Relaxed surfaces of Mn5B6 (Cmmm)

Miller indices refer to the conventional cell with roughly a = 2.9 Å, b = 20.4 Å, c = 3.0 Å. A slab's termination, or an adsorbate's site, needn't be the most stable one. Unless it was free, the lattice is the bulk crystal's, which may come from another functional.

A (131) slab (36 B and 30 Mn atoms, net moment 38.3 μB), relaxed in PBEsol:
66
Lattice="4.1439 0 0 -1.0208 10.5045 0 0 0 25.0842" pbc="T T F"
B 1.075 3.922 7.19
Mn 3.101 4.344 7.342
B 0.032 7.774 7.316
B 0.068 0.986 7.398
Mn 2.069 8.243 7.466
B 0.032 2.628 7.646
Mn 2.091 1.808 7.82
Mn 1.032 5.908 7.841
B 3.124 6.441 7.783
B 2.042 10.327 7.869
Mn -0.013 9.806 7.972
B 3.162 3.224 9.102
B 2.105 7.114 9.229
B 2.109 0.397 9.321
Mn 1.053 3.744 9.29
Mn 0.014 7.634 9.424
Mn 0.026 1.246 9.618
Mn 3.135 5.31 9.745
B 2.105 2.029 9.847
Mn 2.108 9.212 9.844
B 1.06 5.813 9.918
B 0.022 9.699 10.019
B 1.057 2.638 11.109
B 0.02 6.511 11.22
Mn 3.127 3.136 11.26
B 3.13 10.307 11.294
Mn 2.088 7.033 11.37
Mn 2.079 0.605 11.559
Mn 1.057 4.694 11.734
B 0.01 1.423 11.814
B 3.122 5.209 11.889
Mn 0.01 8.593 11.851
B 2.084 9.083 11.987
B 3.121 2.034 13.097
Mn 1.051 2.524 13.233
B 2.083 5.909 13.195
B 1.052 9.694 13.27
Mn 0.004 6.424 13.35
Mn 0.003 0.008 13.526
Mn 3.117 4.084 13.714
B 2.075 0.81 13.79
Mn 2.078 7.981 13.824
B 1.041 4.606 13.864
B 0.004 8.479 13.975
B 1.039 1.419 15.065
Mn 3.097 1.906 15.24
B 0.001 5.304 15.167
B 3.1 9.088 15.237
Mn 2.071 5.808 15.34
Mn 1.035 9.872 15.467
Mn 1.047 3.483 15.66
B 4.117 0.216 15.763
Mn 0.008 7.374 15.794
B 3.1 4.003 15.855
B 2.043 7.893 15.982
Mn 1.074 1.311 17.112
B 3.163 0.791 17.216
Mn 0.029 5.21 17.244
B 2.081 4.676 17.301
Mn 3.114 9.31 17.265
B 1.029 8.49 17.438
Mn 3.136 2.875 17.618
Mn 2.104 6.773 17.743
B 0.993 10.132 17.687
B 1.029 3.343 17.768
B -0.014 7.195 17.894

A (081) slab (36 B and 30 Mn atoms, net moment 28.4 μB), relaxed in PBEsol:
66
Lattice="2.9373 0 0 -1.4687 15.4075 0 0 0 24.6411" pbc="T T F"
B 0 0.083 7.315
B 0 5.945 7.262
B 0 11.786 7.253
Mn 0 3.784 7.467
Mn 0 9.711 7.635
B 0 14.798 7.617
B 1.469 11.12 7.705
Mn 1.469 1.481 7.773
B 1.469 5.251 7.762
Mn 1.469 7.387 7.764
Mn 1.469 13.292 7.788
B 0 2.279 9.058
B 0 8.084 9.088
B 0 13.803 9.184
Mn 0 5.946 9.345
Mn 0 11.697 9.354
Mn 1.469 3.744 9.582
Mn 1.469 9.542 9.558
Mn 1.469 15.398 9.55
B 1.469 1.654 9.777
B 1.469 7.387 9.871
B 1.469 13.136 9.903
B 0 4.498 10.937
B 0 10.271 10.974
B 1.469 0.552 11.079
Mn 0 8.14 11.218
Mn 0 13.892 11.257
Mn 0 2.217 11.373
Mn 1.469 5.939 11.492
Mn 1.469 11.721 11.51
B 1.469 3.874 11.668
B 1.469 9.588 11.748
B 1.469 15.336 11.816
B 0 6.726 12.825
B 0 12.474 12.893
B 1.469 2.781 12.973
Mn 1.469 0.716 13.149
Mn 0 10.341 13.131
Mn 0 4.438 13.268
Mn 1.469 8.17 13.384
Mn 1.469 13.922 13.423
B 1.469 6.102 13.562
B 0 2.156 13.704
B 1.469 11.791 13.667
B 0 8.926 14.738
B 0 14.675 14.77
B 1.469 5 14.864
Mn 1.469 2.911 15.059
Mn 0 6.664 15.091
Mn 0 12.52 15.083
Mn 0 0.708 15.296
Mn 1.469 10.365 15.287
B 1.469 8.259 15.457
B 0 4.376 15.583
B 1.469 13.979 15.553
B 1.469 1.404 16.879
Mn 1.469 5.173 16.868
Mn 0 8.77 16.853
B 0 10.942 16.936
Mn 0 14.675 16.878
B 1.469 7.264 17.024
Mn 1.469 12.351 17.006
Mn 0 2.871 17.174
B 0 6.572 17.326
B 0 0.709 17.379
B 1.469 10.276 17.389

A (010) slab (12 B and 10 Mn atoms, net moment 10.5 μB), relaxed in PBEsol with the first 11 atoms held:
22
Lattice="2.9373 0 0 0 2.923 0 0 0 32.7179" pbc="T T F"
Mn 0 0 11.786
Mn 1.469 1.462 13.417
B 0 0 13.958
B 1.469 0 15.002
Mn 0 1.462 15.544
Mn 1.469 0 17.174
B 0 1.462 17.688
B 1.469 1.462 18.649
Mn 0 0 19.497
B 1.469 1.462 20.345
B 0 1.462 21.307
Mn 0 0 7.227
B 1.469 1.462 7.566
B 0 1.462 8.592
Mn 1.469 0 9.495
B 0 1.462 10.303
B 1.469 1.462 11.262
Mn 1.469 0 21.811
Mn 0 1.462 23.464
B 1.469 0 23.996
B 0 0 25.081
Mn 1.469 1.462 25.511

A (111) slab (36 B and 30 Mn atoms, net moment 36.9 μB), relaxed in PBEsol:
66
Lattice="4.1439 0 0 1.041 10.0875 0 0 0 26.2742" pbc="T T F"
B 1.049 2.17 7.176
Mn 3.078 2.639 7.329
Mn 0.996 4.214 7.453
B 3.101 4.731 7.459
B 4.146 0.998 7.874
B 1.073 9.431 7.958
Mn 2.054 0.23 8.212
B 2.056 5.773 8.415
B 4.078 8.364 8.646
Mn 4.102 6.23 8.653
Mn 2.022 7.902 8.834
B 3.148 1.852 9.213
Mn 1.047 2.41 9.282
Mn 3.109 4.017 9.461
B 1.049 4.579 9.486
B 3.129 9.224 9.959
Mn 0.007 0.029 10.09
B 2.083 0.835 10.166
B 4.138 5.51 10.617
Mn 2.062 6.037 10.643
Mn 4.142 7.673 10.807
B 2.062 8.177 10.872
B 1.037 1.685 11.283
Mn 3.109 2.2 11.333
Mn 1.035 3.826 11.485
B 3.106 4.359 11.55
B 1.028 9.029 12.007
Mn 3.099 9.87 12.111
B 4.136 0.631 12.211
B 2.06 5.299 12.67
Mn 4.134 5.838 12.722
Mn 2.056 7.455 12.884
B 4.127 7.969 12.928
B 3.099 1.48 13.346
Mn 1.027 1.995 13.39
Mn 3.093 3.611 13.553
B 1.023 4.15 13.604
B 3.091 8.818 14.063
Mn 1.025 9.667 14.163
B 2.055 0.42 14.267
B 4.12 5.09 14.724
Mn 2.048 5.624 14.789
Mn 4.117 7.249 14.941
B 2.045 7.764 14.992
B 1.021 1.273 15.402
Mn 3.085 1.776 15.467
Mn 1.021 3.413 15.631
B 3.089 3.939 15.657
B 1 8.614 16.108
Mn 3.075 9.42 16.184
B 4.098 0.225 16.316
B 2.033 4.87 16.788
Mn 4.117 5.432 16.813
Mn 2.036 7.039 16.992
B 4.078 7.597 17.061
Mn 1.06 1.547 17.44
B 3.148 1.085 17.628
Mn 3.124 3.22 17.621
B 1.027 3.676 17.859
Mn 1.029 9.22 18.062
B 2.01 0.018 18.316
B 3.081 8.451 18.4
B 4.125 4.718 18.815
Mn 2.087 5.236 18.821
Mn 4.149 6.81 18.945
B 2.033 7.279 19.098

A (151) slab (36 B and 30 Mn atoms, net moment 37.2 μB), relaxed in PBEsol with the first 24 atoms held:
66
Lattice="4.1439 0 0 1.0612 11.2923 0 0 0 25.0158" pbc="T T F"
B 2.092 2.654 10.511
B 2.102 7.773 10.822
Mn 3.133 5.889 11.015
Mn 4.174 8.254 11.07
B 1.061 6.37 11.264
B 4.154 0.197 11.575
Mn 2.102 9.703 11.818
B 1.051 3.034 11.873
Mn 2.082 0.95 11.964
Mn 3.123 3.49 12.109
B 4.174 10.16 12.054
B 4.154 1.704 12.353
B 4.164 6.823 12.663
Mn 1.051 4.939 12.857
Mn 2.092 7.304 12.912
B 3.123 5.42 13.105
B 3.133 10.539 13.416
B 3.113 2.083 13.714
Mn 4.164 8.753 13.66
Mn 0 0 13.805
Mn 1.041 2.54 13.95
B 2.092 9.209 13.895
B 2.072 0.754 14.194
B 2.082 5.872 14.504
B 2.096 9.733 7.222
Mn 3.1 7.801 7.407
Mn 4.133 10.137 7.477
B 1.07 8.373 7.573
B 4.211 2.049 7.933
Mn 1.005 0.303 8.216
B 3.061 0.826 8.214
B 1.09 4.96 8.221
B 4.175 3.625 8.445
Mn 2.076 2.787 8.484
Mn 3.113 5.344 8.547
B 4.192 8.735 9.016
Mn 1.057 6.855 9.071
Mn 2.123 9.211 9.284
B 3.136 7.299 9.427
B 2.107 1.138 9.731
B 3.174 3.948 10.009
Mn 4.185 10.681 9.969
Mn 4.17 1.916 10.172
B 2.106 11.126 10.213
Mn 1.066 4.442 10.273
Mn 3.11 3.989 14.676
Mn 4.148 6.346 14.762
B 1.019 4.483 14.947
B 1.047 9.583 15.231
B 1.012 1.157 15.541
Mn 2.096 7.802 15.485
Mn 3.129 10.299 15.579
B 4.128 8.281 15.76
Mn 3.059 1.577 15.888
B 5.187 11.107 15.997
Mn 1.022 3.082 16.461
B 4.135 4.89 16.498
Mn 2.088 5.425 16.534
B 3.062 3.516 16.74
Mn 4.179 6.872 17.289
B 3.119 8.608 17.297
Mn 1.078 9.437 17.255
B 3.132 0.088 17.414
Mn 1.095 0.602 17.485
B 2.063 7.266 17.523
B 3.09 10.177 17.835

A (190) slab (36 B and 30 Mn atoms, net moment 31.3 μB), relaxed in PBEsol:
66
Lattice="2.923 0 0 0 16.5952 0 0 0 24.8799" pbc="T T F"
Mn 0 9.412 7.239
B 0 13.133 7.241
Mn 1.462 11.722 7.634
B 1.462 8.033 7.715
B 1.462 6.254 7.806
B 1.462 2.99 8.172
Mn 0 4.696 8.204
Mn 1.462 14.175 8.292
B 1.462 1.364 8.381
Mn 0 7.208 8.898
B 0 10.88 8.919
B 0 12.696 8.909
Mn 0 16.4 8.851
Mn 1.462 9.399 9.356
B 1.462 5.734 9.467
B 1.462 3.979 9.579
Mn 0 2.357 9.857
B 1.462 0.675 9.981
B 1.462 15.517 10.062
Mn 1.462 11.846 10.192
Mn 0 14.071 10.536
B 0 10.348 10.624
B 0 8.547 10.668
Mn 0 4.907 10.785
B 1.462 3.422 11.243
Mn 1.462 7.066 11.153
B 1.462 1.668 11.375
Mn 0 0.013 11.587
B 1.462 14.932 11.742
Mn 1.462 9.522 11.937
B 1.462 13.183 11.855
Mn 0 11.693 12.347
B 0 8.025 12.398
Mn 0 2.563 12.533
B 0 6.23 12.482
Mn 1.462 4.733 12.943
B 1.462 1.073 13.024
B 1.462 15.919 13.138
Mn 0 14.243 13.292
B 1.462 12.588 13.505
B 1.462 10.834 13.637
Mn 1.462 7.19 13.727
Mn 0 9.349 14.095
B 0 5.709 14.212
Mn 0 0.185 14.344
B 0 3.907 14.256
Mn 1.462 2.409 14.688
B 1.462 15.334 14.818
B 1.462 13.581 14.899
Mn 0 11.899 15.022
B 1.462 10.276 15.301
B 1.462 8.522 15.413
Mn 1.462 4.856 15.524
B 0 1.559 15.971
B 0 3.376 15.961
Mn 0 7.047 15.982
Mn 0 14.451 16.029
B 1.462 12.892 16.499
Mn 1.462 0.081 16.588
Mn 0 9.559 16.676
B 1.462 11.266 16.708
B 1.462 8.001 17.074
Mn 1.462 2.534 17.246
B 1.462 6.223 17.164
B 0 1.123 17.639
Mn 0 4.843 17.641

A (190) slab (36 B and 30 Mn atoms, net moment 32 μB), relaxed in PBEsol with the first 25 atoms held:
66
Lattice="2.923 0 0 0 16.5952 0 0 0 24.7237" pbc="T T F"
B 1.462 15.35 10.357
B 1.462 13.599 10.48
Mn 0 11.916 10.692
B 1.462 10.233 10.905
B 1.462 8.482 11.027
Mn 1.462 4.846 11.095
Mn 0 7.002 11.506
B 0 1.548 11.608
B 0 3.349 11.552
Mn 0 14.491 11.654
Mn 1.462 0.051 12.065
B 1.462 13.01 12.133
B 1.462 11.259 12.256
Mn 0 9.576 12.468
B 1.462 7.894 12.681
B 1.462 6.143 12.803
Mn 1.462 2.507 12.871
B 0 1.01 13.328
Mn 0 4.662 13.282
Mn 0 12.151 13.431
B 0 15.804 13.384
Mn 1.462 14.307 13.841
B 1.462 10.671 13.909
B 1.462 8.919 14.032
Mn 0 7.237 14.244
B 1.462 14.832 7.303
Mn 0 16.454 7.353
B 1.462 13.195 7.497
Mn 1.462 9.421 7.574
Mn 0 11.654 8.023
Mn 0 2.497 8.087
B 0 6.248 8.129
B 0 8.05 8.059
B 1.462 1.044 8.507
Mn 1.462 4.782 8.53
B 1.462 15.882 8.698
Mn 0 14.252 8.966
B 1.462 12.565 9.116
Mn 1.462 7.212 9.239
B 1.462 10.827 9.258
Mn 0 9.37 9.727
B 0 3.887 9.814
B 0 5.69 9.807
Mn 0 0.224 9.895
Mn 1.462 2.396 10.257
B 1.462 5.566 14.444
Mn 1.462 0.164 14.642
B 1.462 3.811 14.638
Mn 0 2.329 15.089
B 0 13.474 15.128
B 0 15.276 15.106
Mn 0 9.793 15.205
B 1.462 8.343 15.674
Mn 1.462 11.956 15.696
B 1.462 6.602 15.821
Mn 0 4.936 15.911
B 1.462 1.492 16.311
B 1.462 3.236 16.374
Mn 1.462 14.398 16.394
Mn 0 0.124 16.774
B 0 12.928 16.803
Mn 0 7.55 16.904
B 0 11.123 16.875
B 1.462 4.441 17.446
Mn 1.462 9.756 17.355
B 1.462 6.036 17.474
